Relaxed structures: Pm-3m Ti3AlC(100) on Pm-3m NbO(100)

1 cell of Ti3AlC(100) on 1 of NbO(100), with [001] along [010]; the film is strained by +1.1% and +1.1% in the plane and −0.5% along its normal. The learned potential PET-MAD placed the film on the substrate, for up to three pairs of terminations. DFT then relaxed up to 6 Å on each side of the interface, with the rest of the substrate held and the rest of the film rigid, and the same atoms of each slab alone.

The interface (3 Al, 3 C, 9 Nb, 9 O and 9 Ti atoms), relaxed in r2SCAN+rVV10:
33
Lattice="4.2084 0 0 0 4.2084 0 0 0 36" pbc="T T F"
O 2.096 0.006 6.523
O 4.202 2.11 6.524
Nb 2.103 2.116 6.653
Nb 4.204 2.11 8.546
Nb 2.101 4.202 8.546
O 4.204 0.006 8.715
O 2.093 0.007 10.739
O 4.203 2.107 10.74
Nb 2.101 2.11 10.812
Nb 2.1 0.005 12.846
Nb 4.204 2.108 12.842
O 4.204 0.004 12.885
O 2.101 0.005 14.932
O 4.205 2.109 14.921
Nb 2.101 2.109 14.962
O 4.206 0.005 16.989
Nb 4.206 2.109 17.049
Nb 2.102 0.005 17.12
Ti 4.207 0.005 19.164
Ti 2.104 2.109 19.205
C 2.103 0.005 19.289
Ti 2.104 0.005 21.325
Al 4.208 2.109 21.327
Ti 0 0.005 23.42
C 2.104 0.005 23.395
Ti 2.105 2.109 23.412
Ti 2.107 0.004 25.473
Al 4.207 2.111 25.469
C 2.102 0.004 27.539
Ti 4.205 0.001 27.523
Ti 2.108 2.108 27.523
Al 0.002 2.11 29.44
Ti 2.105 0.003 29.536

The strained slab of Pm-3m Ti3AlC(100) alone (3 Al, 3 C and 9 Ti atoms), relaxed in r2SCAN+rVV10:
15
Lattice="4.2084 0 0 0 4.2084 0 0 0 24" pbc="T T F"
C 2.11 0.009 6.749
Ti 0.006 0.009 7.029
Ti 2.11 2.114 7.029
Al 0.006 2.114 8.945
Ti 2.111 0.009 8.959
Ti 0.006 0.009 11.036
C 2.11 0.009 11.028
Ti 2.111 2.114 11.036
Ti 2.113 0.008 13.11
Al 0.005 2.115 13.106
Ti 0.003 0.006 15.161
C 2.107 0.008 15.176
Ti 2.114 2.112 15.16
Al 0.008 2.114 17.077
Ti 2.111 0.007 17.174

The interface (3 Al, 3 C, 9 Nb, 9 O and 9 Ti atoms), relaxed in r2SCAN+rVV10:
33
Lattice="4.2084 0 0 0 4.2084 0 0 0 36" pbc="T T F"
O 2.096 0.006 6.57
O 4.202 2.11 6.571
Nb 2.103 2.116 6.7
Nb 4.204 2.11 8.592
Nb 2.101 4.202 8.593
O 4.204 0.006 8.762
O 2.093 0.007 10.786
O 4.203 2.107 10.787
Nb 2.101 2.11 10.858
Nb 2.098 0.002 12.893
O 4.203 0.005 12.915
Nb 4.204 2.109 12.893
Nb 2.099 2.109 14.948
O 2.1 0.005 14.974
O 4.203 2.108 14.974
O 4.204 0.005 16.858
Nb 2.1 0.005 17.118
Nb 4.204 2.109 17.118
Ti 4.205 0.005 18.985
Al 2.101 2.109 19.042
Ti 2.101 0.004 21.015
Ti 4.205 2.109 21.015
C 4.205 0.004 21.051
Ti 4.206 0.004 23.124
Al 2.101 2.109 23.13
Ti 2.099 0.003 25.199
C 4.204 0.006 25.21
Ti 0 2.11 25.198
Ti 4.205 0.006 27.251
Al 2.101 2.112 27.278
Ti 2.102 0.006 29.156
Ti 4.205 2.108 29.157
C 4.207 0.005 29.439

The strained slab of Pm-3m Ti3AlC(100) alone (3 Al, 3 C and 9 Ti atoms), relaxed in r2SCAN+rVV10:
15
Lattice="4.2084 0 0 0 4.2084 0 0 0 24" pbc="T T F"
Ti 4.208 0.003 6.759
Al 2.103 2.107 6.873
Ti 2.103 0.003 8.791
C 4.207 0.003 8.792
Ti 4.208 2.107 8.791
Ti 4.208 0.003 10.859
Al 2.103 2.108 10.873
Ti 2.101 0.002 12.935
C 4.206 0.005 12.947
Ti 0.001 2.109 12.934
Ti 4.207 0.005 14.988
Al 2.103 2.111 15.015
Ti 2.104 0.005 16.892
Ti 4.207 2.107 16.893
C 0 0.004 17.175
